Relaxed point defects in Ga2CdSiP4 (Pmn21)

Each is one defect in a periodic cell, named by the atoms that it adds and removes. Nearby atoms may have rearranged, and its site needn't be the most stable one. Unless it was free, the lattice is the bulk crystal's, which may come from another functional.

Ag in place of one Cd atom (AgCd7Ga16P32Si8, charge +1, atomic moments summing to 1.2 μB), relaxed in r2SCAN+rVV10:
64
Lattice="7.7951 6.6313 -6.3738 7.7951 -6.6313 -6.3738 -7.7951 6.6313 -6.3738" pbc="T T T"
P 7.796 5.666 -16.565
Ga 5.86 4.423 -15.942
Ga 9.732 4.423 -15.943
Cd 3.903 7.674 -15.929
P 7.796 1.327 -13.702
P 2.04 4.44 -13.571
P 5.664 4.386 -13.579
P 9.928 4.386 -13.579
P 2.071 11.017 -13.576
P 3.878 0.97 -13.391
P 11.715 0.97 -13.391
P 3.903 7.61 -13.392
Cd 7.796 5.583 -12.759
Ga 1.939 2.225 -12.74
Ga 5.826 2.188 -12.739
Ga 9.765 2.188 -12.74
Si 3.872 5.463 -12.739
Ag 0 5.593 -12.714
Ga 1.951 8.801 -12.741
Cd 0.001 12.222 -12.728
P 3.897 -1.317 -10.512
P 11.694 -1.317 -10.512
P 3.892 5.314 -10.499
P -1.807 2.234 -10.381
P 1.807 2.234 -10.38
P 5.988 2.225 -10.38
P 9.604 2.224 -10.381
P -1.805 8.851 -10.383
P 1.806 8.851 -10.383
P 0.002 5.673 -10.259
P 7.796 -0.965 -10.216
P 7.797 5.667 -10.217
Ga 5.867 -2.194 -9.561
Ga 9.724 -2.193 -9.56
Cd 3.893 1.042 -9.556
Si 0 1.196 -9.572
Si 7.796 1.185 -9.572
Ga -1.911 4.443 -9.563
Ga 1.914 4.443 -9.562
Ga 5.864 4.427 -9.564
Ga 9.729 4.427 -9.564
Cd -3.898 7.676 -9.555
Cd 3.899 7.677 -9.555
Si 0.001 7.807 -9.575
P 7.796 -5.325 -7.33
P 7.795 1.236 -7.319
P 0.001 1.32 -7.322
P 5.757 -2.191 -7.199
P -2.092 4.42 -7.202
P 2.095 4.42 -7.201
P 5.727 4.385 -7.202
P 3.893 0.98 -7.019
Ga 5.857 -4.406 -6.367
Si 3.926 -1.168 -6.366
Ga -1.962 2.218 -6.37
Ga 1.963 2.218 -6.369
Ga 5.845 2.169 -6.367
Si -3.913 5.429 -6.387
Si 3.916 5.43 -6.386
Cd 0.001 5.6 -6.372
P 3.905 -1.318 -4.127
P -1.808 2.234 -4.009
P 1.81 2.233 -4.008
Si 0.001 1.192 -3.207

Ag in place of one Cd atom (AgCd7Ga16P32Si8, charge +3), relaxed in r2SCAN+rVV10:
64
Lattice="7.7951 6.6313 -6.3738 7.7951 -6.6313 -6.3738 -7.7951 6.6313 -6.3738" pbc="T T T"
P 7.772 5.665 -16.579
Ga 5.792 4.496 -15.917
Ga 9.734 4.64 -15.821
P 7.757 1.343 -13.672
P 5.661 4.38 -13.574
P 2.049 10.996 -13.579
P 2.041 4.387 -13.498
P 9.913 4.375 -13.522
P 3.878 0.941 -13.36
P 11.707 1.002 -13.359
P 3.901 7.578 -13.398
Ga 1.939 8.761 -12.844
Ga 1.962 2.181 -12.738
Ga 5.798 2.19 -12.702
Ga 9.758 2.165 -12.713
Si 3.888 5.428 -12.735
Cd 7.779 5.588 -12.741
P 0.804 6.332 -10.553
P 3.868 -1.374 -10.526
P 11.633 -1.29 -10.498
P 4.049 5.292 -10.507
P 1.821 8.341 -10.487
P -1.783 2.152 -10.434
P 5.948 2.191 -10.356
P 9.559 2.24 -10.358
P 1.782 2.292 -10.379
P -1.917 8.955 -10.402
P 7.784 -0.972 -10.236
P 7.799 5.679 -10.212
Ga 5.869 -2.191 -9.577
Cd 3.836 1.033 -9.551
Cd 11.642 1.049 -9.561
Si 7.746 1.166 -9.562
Ga 2.103 4.48 -9.554
Ga 9.685 4.454 -9.568
Ga 9.675 -2.208 -9.51
Si 0.028 1.207 -9.533
Ga 5.942 4.385 -9.537
Cd 4.064 7.606 -9.482
Cd -3.93 7.697 -9.499
Si -0.168 8.034 -9.5
Ga -2.359 4.098 -9.446
P 7.806 -5.328 -7.33
P -0.01 1.315 -7.302
P 7.695 1.258 -7.293
P 5.783 -2.153 -7.221
P -2.106 4.388 -7.181
P 2.092 4.434 -7.208
P 5.703 4.421 -7.188
P 3.852 0.982 -7.014
Ga 5.878 -4.388 -6.424
Si 3.943 -1.165 -6.392
Ag 7.778 -1.023 -6.365
Ga -1.971 2.177 -6.354
Ga 1.94 2.225 -6.357
Ga 5.767 2.228 -6.387
Si -3.944 5.414 -6.402
Si 3.904 5.459 -6.375
Cd 0.009 5.594 -6.397
Cd 7.786 5.592 -6.368
P 3.87 -1.272 -4.139
P -1.785 2.247 -4.01
P 1.809 2.239 -4
Si 0.01 1.197 -3.202

Ag in place of one Cd atom (AgCd7Ga16P32Si8, charge +2, atomic moments summing to 0.6 μB), relaxed in r2SCAN+rVV10:
64
Lattice="7.7951 6.6313 -6.3738 7.7951 -6.6313 -6.3738 -7.7951 6.6313 -6.3738" pbc="T T T"
P 7.787 5.662 -16.582
Ga 5.808 4.485 -15.92
Ga 9.746 4.611 -15.835
P 7.746 1.342 -13.634
P 5.687 4.39 -13.574
P 2.056 10.995 -13.566
P 2.045 4.412 -13.522
P 9.894 4.388 -13.529
P 3.867 0.95 -13.353
P 11.69 0.99 -13.37
P 3.908 7.579 -13.395
Si 3.893 5.422 -12.761
Ga 1.937 8.76 -12.834
Ga 1.948 2.216 -12.748
Ga 5.78 2.207 -12.7
Ga 9.752 2.183 -12.72
Cd 7.773 5.593 -12.735
P 3.885 -1.373 -10.521
P 11.65 -1.29 -10.505
P 4.038 5.291 -10.522
P 0.744 6.315 -10.523
P 1.794 8.348 -10.49
P -1.784 2.141 -10.439
P 5.955 2.19 -10.353
P 9.568 2.248 -10.367
P 1.781 2.305 -10.382
P -1.905 8.944 -10.401
P 7.798 -0.975 -10.232
P 7.796 5.68 -10.206
Cd 3.832 1.038 -9.55
Cd 11.644 1.042 -9.555
Si 7.764 1.168 -9.576
Ga 2.08 4.508 -9.555
Ga 9.685 4.452 -9.555
Ga 5.887 -2.182 -9.544
Ga 9.705 -2.206 -9.516
Si 0.035 1.206 -9.537
Ga -2.355 4.095 -9.456
Ga 5.929 4.387 -9.538
Cd 4.04 7.611 -9.501
Cd -3.926 7.697 -9.499
Si -0.173 8.017 -9.461
P 7.795 -5.321 -7.328
P -0.005 1.322 -7.303
P 7.724 1.26 -7.326
P 5.78 -2.16 -7.183
P -2.106 4.389 -7.188
P 2.098 4.422 -7.209
P 5.701 4.41 -7.187
P 3.863 0.966 -7.01
Ga 5.847 -4.394 -6.433
Si 3.931 -1.187 -6.4
Ag 7.783 -1.026 -6.363
Ga -1.972 2.18 -6.35
Ga 1.954 2.218 -6.361
Ga 5.793 2.205 -6.397
Si -3.941 5.422 -6.399
Si 3.901 5.456 -6.379
Cd 0.015 5.586 -6.394
Cd 7.784 5.595 -6.376
P 3.865 -1.276 -4.14
P 1.807 2.236 -4.003
P -1.789 2.256 -4.002
Si 0.006 1.201 -3.199

Ag in place of one Cd atom (AgCd19Ga40P80Si20, charge -1), relaxed in r2SCAN+rVV10:
160
Lattice="15.5903 0 0 7.7951 -6.6313 -12.7476 7.7951 13.2627 -6.3738" pbc="T T T"
P 19.489 5.321 -16.876
P 27.283 5.321 -16.876
P 13.785 2.225 -16.754
P 17.396 2.226 -16.754
P 21.586 2.227 -16.753
P 25.187 2.227 -16.754
P 15.59 5.664 -16.575
P 23.386 5.662 -16.575
Si 15.59 7.832 -15.952
Cd 19.494 1.045 -15.918
Cd 27.278 1.044 -15.918
Si 15.59 1.19 -15.944
Si 23.386 1.19 -15.921
Ga 13.661 4.43 -15.934
Ga 17.52 4.431 -15.934
Ga 21.456 4.426 -15.93
Ga 25.316 4.426 -15.931
Cd 19.476 7.688 -15.929
Cd 27.296 7.688 -15.929
Si 23.385 7.823 -15.945
P 23.385 1.246 -13.679
P 15.589 1.313 -13.688
P 15.589 7.945 -13.691
P 23.384 7.941 -13.688
P 13.494 -2.224 -13.569
P 17.686 -2.227 -13.57
P 13.496 4.403 -13.568
P 17.683 4.399 -13.569
P 21.292 4.394 -13.567
P 25.478 4.392 -13.569
P 9.824 -2.183 -13.542
P 21.355 -2.18 -13.54
P 11.686 0.964 -13.384
P 19.491 0.964 -13.385
P 11.692 7.602 -13.389
P 19.484 7.601 -13.388
Ga 9.756 -4.385 -12.759
Ga 13.62 -4.428 -12.751
Ga 17.56 -4.428 -12.751
Ga 21.424 -4.384 -12.761
Si 11.666 -1.209 -12.772
Si 19.514 -1.208 -12.771
Ga 21.448 2.173 -12.759
Ga 25.323 2.174 -12.758
Si 11.688 5.436 -12.763
Si 19.493 5.436 -12.763
Ga 13.624 8.841 -12.751
Ga 17.557 8.84 -12.75
Cd 15.592 -1.055 -12.74
Ag 23.388 -1.035 -12.704
Ga 13.614 2.193 -12.749
Ga 17.566 2.193 -12.748
Cd 15.592 5.582 -12.742
Cd 23.387 5.572 -12.742
Ga 21.417 8.834 -12.749
Ga 25.353 8.833 -12.748
P 11.686 -1.321 -10.511
P 19.495 -1.321 -10.51
P 11.692 5.317 -10.506
P 19.49 5.317 -10.506
P 9.597 -4.393 -10.388
P 13.785 -4.407 -10.382
P 17.395 -4.406 -10.383
P 21.584 -4.394 -10.388
P 9.593 2.221 -10.388
P 13.783 2.224 -10.38
P 17.397 2.224 -10.381
P 21.59 2.22 -10.387
P 13.786 8.858 -10.383
P 17.394 8.858 -10.383
P 21.581 8.858 -10.381
P 25.19 8.859 -10.382
P 7.795 -0.964 -10.255
P 15.591 -0.971 -10.201
P 15.591 5.661 -10.203
P 23.386 5.66 -10.202
Ga 9.694 -2.181 -9.576
Ga 13.653 -2.201 -9.566
Ga 17.528 -2.201 -9.566
Ga 21.487 -2.181 -9.575
Cd 11.683 1.039 -9.56
Cd 19.499 1.04 -9.56
Si 7.796 1.165 -9.572
Si 15.59 1.192 -9.571
Ga 9.725 4.417 -9.566
Ga 13.659 4.427 -9.56
Ga 17.523 4.426 -9.56
Ga 21.457 4.416 -9.565
Cd 19.488 7.676 -9.55
Si 15.59 7.823 -9.57
Si 23.385 7.82 -9.571
Ga 9.723 11.062 -9.559
Ga 13.66 11.06 -9.559
Ga 17.521 11.06 -9.559
Ga 21.458 11.061 -9.558
Cd 11.694 7.676 -9.55
P 7.795 1.315 -7.312
P 15.589 1.315 -7.314
P 7.795 7.943 -7.315
P 15.589 7.943 -7.316
P 5.7 -2.222 -7.201
P 9.889 -2.226 -7.202
P 13.497 -2.225 -7.197
P 17.683 -2.228 -7.198
P 9.889 4.402 -7.199
P 13.497 4.405 -7.196
P 17.683 4.402 -7.197
P 21.291 4.404 -7.198
P 9.887 11.036 -7.194
P 13.495 11.036 -7.194
P 17.684 11.033 -7.195
P 21.293 11.039 -7.193
P 11.691 0.969 -7.016
P 19.486 0.969 -7.016
P 11.691 7.601 -7.012
P 19.485 7.601 -7.013
Si 11.691 -1.194 -6.383
Si 19.49 -1.194 -6.383
Cd 7.798 -1.049 -6.371
Cd 15.592 -1.049 -6.364
Ga 5.83 2.201 -6.372
Ga 9.761 2.202 -6.372
Ga 13.622 2.203 -6.365
Ga 17.558 2.202 -6.365
Si 11.693 5.437 -6.38
Si 19.489 5.437 -6.381
Cd 7.797 5.577 -6.364
Cd 15.592 5.581 -6.352
Ga 9.763 8.835 -6.371
Ga 13.625 8.834 -6.367
Ga 17.556 8.833 -6.366
Ga 21.418 8.835 -6.372
Si 11.693 12.077 -6.384
Si 19.487 12.077 -6.384
Cd 7.797 12.227 -6.365
Cd 15.592 12.212 -6.364
P 3.897 -1.31 -4.126
P 11.694 -1.31 -4.126
P 11.699 5.314 -4.127
P 19.483 5.314 -4.128
P 5.99 2.226 -4.006
P 9.6 2.226 -4.007
P 13.786 2.238 -4.003
P 17.395 2.238 -4.003
P 7.795 -0.971 -3.829
P 15.59 -0.967 -3.827
P 7.796 5.66 -3.828
P 15.591 5.665 -3.831
Cd 3.893 1.053 -3.169
Cd 11.698 1.053 -3.169
Si 7.795 1.191 -3.196
Si 15.59 1.199 -3.195
Ga 5.862 4.43 -3.185
Ga 9.729 4.429 -3.185
Ga 13.668 4.438 -3.145
Ga 17.514 4.438 -3.146
P 7.794 1.31 -0.941
P 15.589 1.317 -0.942
P 3.889 0.976 -0.635
P 11.697 0.976 -0.635

Ag in place of one Cd atom (AgCd19Ga40P80Si20, atomic moments summing to 0.6 μB), relaxed in r2SCAN+rVV10:
160
Lattice="15.5903 0 0 7.7951 -6.6313 -12.7476 7.7951 13.2627 -6.3738" pbc="T T T"
P 19.49 5.323 -16.875
P 27.281 5.321 -16.873
P 13.784 2.23 -16.753
P 17.394 2.232 -16.754
P 21.576 2.231 -16.759
P 25.19 2.229 -16.756
P 15.59 5.665 -16.572
P 23.384 5.661 -16.576
Cd 27.283 1.046 -15.921
Cd 19.486 1.05 -15.921
Si 15.589 1.194 -15.943
Si 23.378 1.192 -15.945
Ga 13.66 4.434 -15.93
Ga 17.521 4.434 -15.932
Ga 21.454 4.429 -15.93
Ga 25.311 4.428 -15.93
Cd 19.48 7.687 -15.926
Cd 27.285 7.687 -15.924
Si 15.59 7.832 -15.946
Si 23.383 7.824 -15.943
P 23.368 1.23 -13.694
P 15.589 1.308 -13.688
P 15.589 7.944 -13.689
P 23.385 7.939 -13.687
P 13.499 -2.228 -13.567
P 17.69 -2.227 -13.571
P 21.342 -2.15 -13.552
P 13.496 4.401 -13.566
P 17.681 4.405 -13.568
P 21.301 4.391 -13.566
P 25.463 4.37 -13.566
P 9.832 -2.174 -13.544
P 11.696 0.96 -13.389
P 19.476 0.974 -13.386
P 11.684 7.59 -13.388
P 19.489 7.598 -13.388
Si 11.679 -1.209 -12.762
Si 19.502 -1.189 -12.756
Ga 25.333 2.143 -12.751
Ga 21.431 2.169 -12.753
Si 11.684 5.42 -12.756
Si 19.494 5.431 -12.759
Ga 9.757 -4.385 -12.75
Ga 13.627 -4.43 -12.748
Ga 17.565 -4.425 -12.746
Ga 21.447 -4.371 -12.743
Cd 15.594 -1.053 -12.735
Ag 23.387 -1.042 -12.701
Ga 13.624 2.196 -12.745
Ga 17.553 2.204 -12.744
Cd 15.592 5.584 -12.736
Cd 23.389 5.577 -12.737
Ga 13.624 8.831 -12.745
Ga 17.559 8.834 -12.745
Ga 21.42 8.832 -12.746
Ga 25.351 8.831 -12.744
P 11.687 -1.318 -10.504
P 19.49 -1.313 -10.5
P 11.688 5.317 -10.502
P 19.492 5.318 -10.505
P 9.599 -4.396 -10.383
P 13.785 -4.406 -10.381
P 17.393 -4.402 -10.382
P 21.579 -4.396 -10.375
P 9.592 2.215 -10.385
P 13.783 2.227 -10.378
P 17.394 2.228 -10.379
P 21.583 2.219 -10.386
P 13.783 8.857 -10.38
P 17.396 8.859 -10.38
P 21.581 8.86 -10.38
P 25.188 8.861 -10.38
P 7.794 -0.976 -10.25
P 15.587 -0.969 -10.198
P 15.59 5.661 -10.201
P 23.385 5.66 -10.202
Ga 9.7 -2.187 -9.568
Ga 13.652 -2.202 -9.56
Ga 17.521 -2.199 -9.56
Ga 21.472 -2.184 -9.563
Cd 11.688 1.043 -9.553
Cd 19.49 1.048 -9.551
Si 7.788 1.166 -9.573
Si 15.588 1.194 -9.567
Ga 9.721 4.418 -9.562
Ga 13.657 4.43 -9.558
Ga 17.523 4.43 -9.56
Ga 21.456 4.421 -9.561
Cd 19.489 7.678 -9.551
Si 15.589 7.826 -9.571
Si 23.384 7.823 -9.568
Ga 9.721 11.064 -9.555
Ga 13.656 11.062 -9.558
Ga 17.519 11.064 -9.559
Ga 21.456 11.064 -9.556
Cd 11.689 7.68 -9.55
P 7.791 1.305 -7.316
P 15.59 1.313 -7.31
P 7.794 7.942 -7.312
P 15.592 7.953 -7.317
P 5.695 -2.228 -7.195
P 9.891 -2.23 -7.198
P 13.499 -2.227 -7.194
P 17.681 -2.232 -7.195
P 9.885 4.398 -7.197
P 13.499 4.411 -7.194
P 17.683 4.405 -7.197
P 21.294 4.403 -7.196
P 9.886 11.04 -7.192
P 13.495 11.04 -7.194
P 17.689 11.045 -7.194
P 21.299 11.042 -7.192
P 11.693 0.971 -7.012
P 19.483 0.971 -7.012
P 11.686 7.603 -7.015
P 19.49 7.603 -7.015
Si 11.694 -1.194 -6.381
Si 19.486 -1.193 -6.378
Cd 7.798 -1.06 -6.367
Cd 15.593 -1.051 -6.362
Ga 5.83 2.199 -6.37
Ga 9.758 2.196 -6.371
Ga 13.626 2.208 -6.364
Ga 17.556 2.206 -6.364
Si 11.69 5.439 -6.384
Si 19.491 5.437 -6.381
Cd 7.798 5.578 -6.362
Cd 15.595 5.589 -6.362
Ga 9.76 8.838 -6.37
Ga 13.622 8.834 -6.374
Ga 17.562 8.836 -6.37
Ga 21.421 8.837 -6.37
Si 11.692 12.08 -6.382
Si 19.501 12.083 -6.38
Cd 7.8 12.226 -6.359
Cd 15.592 12.211 -6.364
P 3.894 -1.309 -4.123
P 11.694 -1.309 -4.124
P 11.691 5.321 -4.13
P 19.487 5.316 -4.127
P 5.988 2.226 -4.005
P 9.599 2.227 -4.006
P 13.782 2.239 -3.998
P 17.396 2.239 -4.001
P 7.793 -0.971 -3.828
P 15.59 -0.964 -3.826
P 7.794 5.662 -3.827
P 15.594 5.662 -3.837
Cd 3.893 1.053 -3.168
Cd 11.693 1.053 -3.17
Si 7.793 1.192 -3.195
Si 15.589 1.202 -3.192
Ga 5.864 4.429 -3.182
Ga 9.724 4.431 -3.186
Ga 13.662 4.448 -3.164
Ga 17.52 4.44 -3.152
P 7.801 1.311 -0.939
P 15.593 1.321 -0.938
P 3.89 0.983 -0.634
P 11.712 0.994 -0.634
